Relaxed surfaces of NaVO2 (R-3m)

Miller indices refer to the conventional cell with roughly a = 3.0 Å, c = 16.1 Å. A slab's termination, or an adsorbate's site, needn't be the most stable one. Unless it was free, the lattice is the bulk crystal's, which may come from another functional.

A (10-14) slab with H added as an adsorbate (1 H, 32 Na, 64 O and 32 V atoms, net moment 1 μB), relaxed in r2SCAN+U with the first 32 atoms held:
129
Lattice="5.9414 0 0 0 25.4657 0 0 0 21.6803" pbc="T T F"
Na 2.968 2.828 6.119
Na 5.94 2.828 6.12
Na 2.969 9.195 6.12
Na 5.937 9.194 6.118
Na 2.969 15.561 6.118
Na 5.939 15.561 6.119
Na 0 21.928 6.121
Na 2.967 21.928 6.12
O 1.483 4.715 6.167
O 4.453 4.713 6.167
O 1.484 11.081 6.167
O 4.454 11.081 6.166
O 1.482 17.446 6.167
O 4.453 17.449 6.167
O 1.483 23.813 6.167
O 4.454 23.814 6.168
O 1.483 1.013 6.402
O 4.454 1.014 6.407
V 2.97 5.974 6.397
V 5.937 5.973 6.397
O 1.482 7.381 6.409
O 4.453 7.378 6.399
V 2.968 12.341 6.397
V 5.939 12.34 6.397
O 1.483 13.746 6.404
O 4.454 13.746 6.404
V 0 18.707 6.398
V 2.967 18.707 6.397
O 1.482 20.111 6.397
O 4.454 20.115 6.413
V 2.968 25.074 6.397
V 5.94 25.073 6.398
O 2.971 6.121 8.404
O 5.936 6.12 8.408
O 2.968 12.489 8.402
O 5.939 12.49 8.402
O 0.001 18.848 8.403
O 2.965 18.848 8.402
O 2.968 25.208 8.403
O 5.94 25.216 8.403
V 1.485 1.127 8.485
V 4.452 1.127 8.485
Na 1.482 4.283 8.495
Na 4.455 4.281 8.495
V 1.479 7.507 8.478
V 4.457 7.506 8.479
Na 1.482 10.639 8.481
Na 4.455 10.641 8.481
V 1.484 13.87 8.476
V 4.453 13.87 8.476
Na 1.484 17 8.481
Na 4.453 17.002 8.481
V 1.483 20.228 8.476
V 4.453 20.229 8.475
Na 1.483 23.363 8.479
Na 4.454 23.361 8.478
O 2.968 2.471 8.623
O 5.94 2.479 8.601
O 2.97 8.854 8.591
O 5.936 8.854 8.577
O 2.969 15.218 8.586
O 5.939 15.219 8.59
O 0.001 21.577 8.589
O 2.965 21.577 8.59
O 1.464 1.176 10.594
O 4.475 1.175 10.593
O 1.476 7.578 10.577
O 4.46 7.58 10.584
O 1.484 13.934 10.585
O 4.452 13.934 10.585
O 1.483 20.284 10.589
O 4.454 20.281 10.58
V 2.969 2.541 10.734
V 5.941 2.545 10.658
Na 2.969 5.802 10.693
V 2.969 8.921 10.701
V 5.938 8.923 10.695
Na 2.968 12.144 10.694
Na 5.939 12.147 10.694
V 2.968 15.276 10.699
V 5.939 15.276 10.7
Na 2.967 18.496 10.695
Na 5.94 18.495 10.695
V 2.967 21.626 10.698
V 5.94 21.625 10.697
Na 5.94 24.849 10.691
Na 2.969 24.853 10.68
O 1.458 3.901 10.784
O 4.479 3.9 10.784
Na 5.937 5.775 10.75
O 1.479 10.307 10.769
O 4.457 10.308 10.77
O 1.484 16.66 10.775
O 4.452 16.661 10.775
O 1.483 23.009 10.774
O 4.454 23.007 10.773
O 2.965 2.621 12.756
V 1.593 4.173 12.805
V 4.339 4.17 12.804
O 2.968 9.061 12.761
O 5.939 9.062 12.776
V 1.482 10.459 12.777
V 4.455 10.459 12.777
O 2.968 15.4 12.777
O 5.939 15.398 12.771
V 1.484 16.8 12.783
V 4.453 16.8 12.782
O 2.969 21.74 12.773
O 5.938 21.739 12.774
V 1.481 23.138 12.779
V 4.455 23.138 12.778
Na 1.526 0.781 12.998
Na 4.407 0.781 13.003
O 5.933 2.587 12.981
O 2.966 5.528 13
O 2.968 11.72 13.009
O 5.939 11.722 13.01
O 2.968 18.062 13.014
O 5.939 18.061 13.014
O 2.968 24.399 13.003
O 5.939 24.404 13.01
O 5.937 5.332 13.065
Na 1.461 7.255 13.08
Na 4.473 7.253 13.08
Na 1.484 13.587 13.062
Na 4.453 13.587 13.062
Na 1.483 19.928 13.063
Na 4.454 19.928 13.062
H 0.007 2.64 13.941

A (10-14) slab with H added as an adsorbate (1 H, 32 Na, 64 O and 32 V atoms, net moment 1 μB), relaxed in r2SCAN+U with the first 32 atoms held:
129
Lattice="5.9414 0 0 0 25.4657 0 0 0 21.6803" pbc="T T F"
Na 2.968 2.828 6.119
Na 5.94 2.828 6.12
Na 2.969 9.195 6.12
Na 5.937 9.194 6.118
Na 2.969 15.561 6.118
Na 5.939 15.561 6.119
Na 0 21.928 6.121
Na 2.967 21.928 6.12
O 1.483 4.715 6.167
O 4.453 4.713 6.167
O 1.484 11.081 6.167
O 4.454 11.081 6.166
O 1.482 17.446 6.167
O 4.453 17.449 6.167
O 1.483 23.813 6.167
O 4.454 23.814 6.168
O 1.483 1.013 6.402
O 4.454 1.014 6.407
V 2.97 5.974 6.397
V 5.937 5.973 6.397
O 1.482 7.381 6.409
O 4.453 7.378 6.399
V 2.968 12.341 6.397
V 5.939 12.34 6.397
O 1.483 13.746 6.404
O 4.454 13.746 6.404
V 0 18.707 6.398
V 2.967 18.707 6.397
O 1.482 20.111 6.397
O 4.454 20.115 6.413
V 2.968 25.074 6.397
V 5.94 25.073 6.398
O 2.969 6.122 8.403
O 5.935 6.12 8.407
O 2.968 12.489 8.402
O 5.939 12.49 8.402
O 0.002 18.847 8.402
O 2.966 18.848 8.402
O 0 25.215 8.404
O 2.966 25.211 8.404
V 1.483 1.13 8.49
V 4.454 1.127 8.485
Na 1.479 4.278 8.496
Na 4.456 4.279 8.495
V 1.477 7.508 8.476
V 4.456 7.506 8.478
Na 1.48 10.64 8.48
Na 4.454 10.642 8.48
V 1.484 13.87 8.475
V 4.454 13.87 8.476
Na 1.484 17 8.481
Na 4.454 17.002 8.48
V 1.485 20.228 8.475
V 4.456 20.228 8.475
Na 1.484 23.362 8.478
Na 4.456 23.362 8.479
O -0.001 2.478 8.607
O 2.967 2.473 8.625
O 2.968 8.855 8.593
O 5.935 8.854 8.574
O 2.969 15.218 8.586
O 5.939 15.219 8.589
O 0.003 21.577 8.587
O 2.967 21.577 8.589
O 1.466 1.179 10.609
O 4.471 1.17 10.59
O 1.471 7.578 10.578
O 4.458 7.579 10.584
O 1.484 13.933 10.584
O 4.453 13.933 10.584
O 1.486 20.282 10.586
O 4.458 20.28 10.578
V 2.969 2.539 10.735
V 5.931 2.542 10.681
Na 0.002 5.772 10.743
Na 2.952 5.805 10.683
V 2.966 8.922 10.7
V 5.935 8.925 10.693
Na 2.967 12.145 10.692
Na 5.938 12.148 10.692
V 2.969 15.276 10.698
V 5.939 15.276 10.699
Na 0.002 18.495 10.695
Na 2.969 18.496 10.695
V 0.003 21.623 10.695
V 2.972 21.624 10.695
Na 0.008 24.849 10.692
Na 2.966 24.852 10.681
O 1.46 3.898 10.785
O 4.473 3.913 10.786
O 1.475 10.308 10.768
O 4.456 10.309 10.768
O 1.485 16.659 10.774
O 4.454 16.66 10.774
O 1.488 23.007 10.772
O 4.46 23.006 10.772
O 3.034 2.632 12.762
V 1.576 4.123 12.814
V 4.306 4.236 12.778
O 2.963 9.062 12.756
O 5.936 9.064 12.777
V 1.478 10.46 12.776
V 4.452 10.463 12.775
O 2.969 15.397 12.775
O 5.94 15.397 12.771
V 1.485 16.798 12.782
V 4.455 16.799 12.781
O 0.005 21.731 12.771
O 2.976 21.732 12.77
V 1.49 23.132 12.777
V 4.464 23.129 12.777
O 0.086 2.522 12.931
Na 4.443 0.749 12.974
O 2.962 5.537 12.997
O 2.965 11.721 13.008
O 5.936 11.724 13.009
O 2.97 18.059 13.013
O 5.941 18.059 13.013
O 0.008 24.392 13.011
O 2.979 24.391 13.004
Na 1.564 0.775 13.057
O 5.905 5.316 13.062
Na 1.451 7.246 13.07
Na 4.466 7.277 13.081
Na 1.483 13.588 13.062
Na 4.452 13.588 13.062
Na 1.488 19.926 13.062
Na 4.459 19.925 13.061
H 5.573 2.697 13.769

A (10-14) slab with H added as an adsorbate (1 H, 32 Na, 64 O and 32 V atoms, net moment 1 μB), relaxed in r2SCAN+U with the first 32 atoms held:
129
Lattice="5.9414 0 0 0 25.4657 0 0 0 21.6803" pbc="T T F"
Na 2.968 2.828 6.119
Na 5.94 2.828 6.12
Na 2.969 9.195 6.12
Na 5.937 9.194 6.118
Na 2.969 15.561 6.118
Na 5.939 15.561 6.119
Na 0 21.928 6.121
Na 2.967 21.928 6.12
O 1.483 4.715 6.167
O 4.453 4.713 6.167
O 1.484 11.081 6.167
O 4.454 11.081 6.166
O 1.482 17.446 6.167
O 4.453 17.449 6.167
O 1.483 23.813 6.167
O 4.454 23.814 6.168
O 1.483 1.013 6.402
O 4.454 1.014 6.407
V 2.97 5.974 6.397
V 5.937 5.973 6.397
O 1.482 7.381 6.409
O 4.453 7.378 6.399
V 2.968 12.341 6.397
V 5.939 12.34 6.397
O 1.483 13.746 6.404
O 4.454 13.746 6.404
V 0 18.707 6.398
V 2.967 18.707 6.397
O 1.482 20.111 6.397
O 4.454 20.115 6.413
V 2.968 25.074 6.397
V 5.94 25.073 6.398
O 2.97 6.122 8.405
O 5.937 6.123 8.408
O 2.969 12.486 8.402
O 5.939 12.485 8.402
O 0.001 18.849 8.403
O 2.965 18.849 8.403
O 2.967 25.215 8.402
O 5.94 25.217 8.404
V 1.485 1.135 8.481
V 4.452 1.135 8.481
Na 1.487 4.266 8.491
Na 4.45 4.264 8.492
V 1.485 7.497 8.48
V 4.451 7.496 8.48
Na 1.486 10.639 8.476
Na 4.451 10.64 8.477
V 1.483 13.87 8.475
V 4.454 13.87 8.475
Na 1.483 17.006 8.48
Na 4.454 17.008 8.48
V 1.483 20.233 8.477
V 4.453 20.234 8.476
Na 1.483 23.373 8.483
Na 4.454 23.372 8.482
O 2.967 2.48 8.574
O 5.94 2.486 8.619
O 2.97 8.846 8.583
O 5.937 8.851 8.606
O 2.969 15.215 8.589
O 5.939 15.215 8.589
O 0.001 21.579 8.59
O 2.965 21.579 8.589
O 1.496 1.188 10.583
O 4.441 1.187 10.579
O 1.49 7.559 10.595
O 4.447 7.56 10.6
O 1.483 13.93 10.586
O 4.454 13.93 10.586
O 1.483 20.289 10.589
O 4.453 20.286 10.58
V 2.968 2.529 10.689
V 5.94 2.553 10.733
Na 5.938 5.746 10.719
Na 2.969 5.753 10.716
V 2.969 8.919 10.688
V 5.938 8.913 10.696
Na 2.968 12.15 10.687
Na 5.939 12.146 10.688
V 2.968 15.278 10.699
V 5.939 15.278 10.699
Na 2.967 18.506 10.694
Na 5.941 18.506 10.694
V 2.967 21.635 10.699
V 5.94 21.636 10.699
Na 2.968 24.867 10.701
Na 5.939 24.876 10.694
O 1.492 3.941 10.776
O 4.446 3.94 10.776
O 1.489 10.297 10.769
O 4.447 10.298 10.769
O 1.483 16.657 10.774
O 4.454 16.658 10.774
O 1.483 23.016 10.775
O 4.454 23.015 10.775
O 5.939 2.661 12.745
O 2.969 2.517 12.792
V 1.622 3.973 12.801
V 4.315 3.972 12.801
O 5.939 9.04 12.758
O 2.968 9.065 12.781
V 1.485 10.458 12.774
V 4.452 10.458 12.774
O 2.968 15.397 12.773
O 5.939 15.397 12.773
V 1.483 16.803 12.781
V 4.454 16.804 12.781
O 2.969 21.743 12.773
O 5.939 21.744 12.772
V 1.484 23.15 12.782
V 4.453 23.15 12.781
Na 1.54 7.273 12.997
Na 4.397 7.274 12.999
O 2.968 11.715 13.005
O 5.939 11.71 13.008
O 2.968 18.06 13.013
O 5.939 18.06 13.013
O 2.968 24.4 13.019
O 5.939 24.407 13.014
Na 1.47 0.814 13.052
Na 4.467 0.814 13.052
O 2.969 5.383 13.136
O 5.94 5.431 13.137
Na 1.483 13.596 13.054
Na 4.453 13.596 13.054
Na 1.483 19.943 13.057
Na 4.454 19.943 13.056
H 5.938 5.479 14.099

A (10-14) slab (32 Na, 64 O and 32 V atoms), relaxed in r2SCAN+U with the first 32 atoms held:
128
Lattice="5.9414 0 0 0 25.4657 0 0 0 21.6803" pbc="T T F"
Na 2.968 2.828 6.119
Na 5.94 2.828 6.12
Na 2.969 9.195 6.12
Na 5.937 9.194 6.118
Na 2.969 15.561 6.118
Na 5.939 15.561 6.119
Na 0 21.928 6.121
Na 2.967 21.928 6.12
O 1.483 4.715 6.167
O 4.453 4.713 6.167
O 1.484 11.081 6.167
O 4.454 11.081 6.166
O 1.482 17.446 6.167
O 4.453 17.449 6.167
O 1.483 23.813 6.167
O 4.454 23.814 6.168
O 1.483 1.013 6.402
O 4.454 1.014 6.407
V 2.97 5.974 6.397
V 5.937 5.973 6.397
O 1.482 7.381 6.409
O 4.453 7.378 6.399
V 2.968 12.341 6.397
V 5.939 12.34 6.397
O 1.483 13.746 6.404
O 4.454 13.746 6.404
V 0 18.707 6.398
V 2.967 18.707 6.397
O 1.482 20.111 6.397
O 4.454 20.115 6.413
V 2.968 25.074 6.397
V 5.94 25.073 6.398
O 2.971 6.117 8.403
O 5.937 6.12 8.404
O 2.969 12.486 8.403
O 5.939 12.485 8.403
O 0.001 18.851 8.404
O 2.965 18.851 8.404
O 2.967 25.216 8.403
O 5.94 25.219 8.404
V 1.486 1.134 8.479
V 4.451 1.134 8.478
Na 1.487 4.272 8.483
Na 4.449 4.27 8.483
V 1.485 7.501 8.478
V 4.452 7.501 8.478
Na 1.486 10.637 8.482
Na 4.451 10.638 8.482
V 1.483 13.868 8.478
V 4.454 13.868 8.478
Na 1.483 17.003 8.483
Na 4.454 17.005 8.482
V 1.483 20.234 8.479
V 4.454 20.234 8.478
Na 1.483 23.37 8.483
Na 4.454 23.369 8.483
O 2.967 2.479 8.583
O 5.94 2.484 8.601
O 2.97 8.846 8.585
O 5.937 8.851 8.599
O 2.969 15.215 8.591
O 5.939 15.215 8.59
O 0.001 21.581 8.591
O 2.965 21.581 8.592
O 1.489 1.194 10.591
O 4.448 1.193 10.588
O 1.487 7.559 10.585
O 4.449 7.56 10.591
O 1.483 13.928 10.588
O 4.454 13.928 10.588
O 1.483 20.295 10.593
O 4.454 20.292 10.584
V 2.968 2.54 10.702
V 5.94 2.542 10.703
Na 2.969 5.773 10.695
Na 5.938 5.769 10.696
V 2.969 8.909 10.701
V 5.938 8.907 10.701
Na 2.968 12.141 10.696
Na 5.939 12.137 10.697
V 2.968 15.275 10.702
V 5.939 15.275 10.701
Na 2.967 18.504 10.697
Na 5.941 18.505 10.697
V 2.967 21.64 10.702
V 5.94 21.64 10.702
Na 2.968 24.868 10.697
Na 5.939 24.874 10.696
O 1.49 3.926 10.775
O 4.447 3.925 10.775
O 1.488 10.291 10.774
O 4.448 10.292 10.775
O 1.483 16.657 10.776
O 4.454 16.658 10.775
O 1.483 23.023 10.776
O 4.454 23.022 10.776
O 2.968 2.667 12.786
O 5.939 2.661 12.762
V 1.486 4.07 12.782
V 4.451 4.07 12.782
O 2.968 9.033 12.783
O 5.939 9.028 12.761
V 1.485 10.436 12.78
V 4.451 10.436 12.781
O 2.968 15.396 12.774
O 5.939 15.397 12.776
V 1.483 16.802 12.783
V 4.454 16.802 12.782
O 2.969 21.762 12.775
O 5.939 21.762 12.776
V 1.483 23.168 12.783
V 4.454 23.168 12.782
O 2.968 5.333 13.012
O 5.939 5.326 13.014
O 2.968 11.699 13.01
O 5.939 11.694 13.011
O 2.968 18.062 13.012
O 5.939 18.062 13.013
O 2.968 24.428 13.012
O 5.939 24.429 13.013
Na 1.486 0.847 13.059
Na 4.451 0.847 13.059
Na 1.485 7.214 13.055
Na 4.451 7.214 13.057
Na 1.483 13.581 13.06
Na 4.454 13.581 13.06
Na 1.483 19.947 13.062
Na 4.454 19.947 13.06
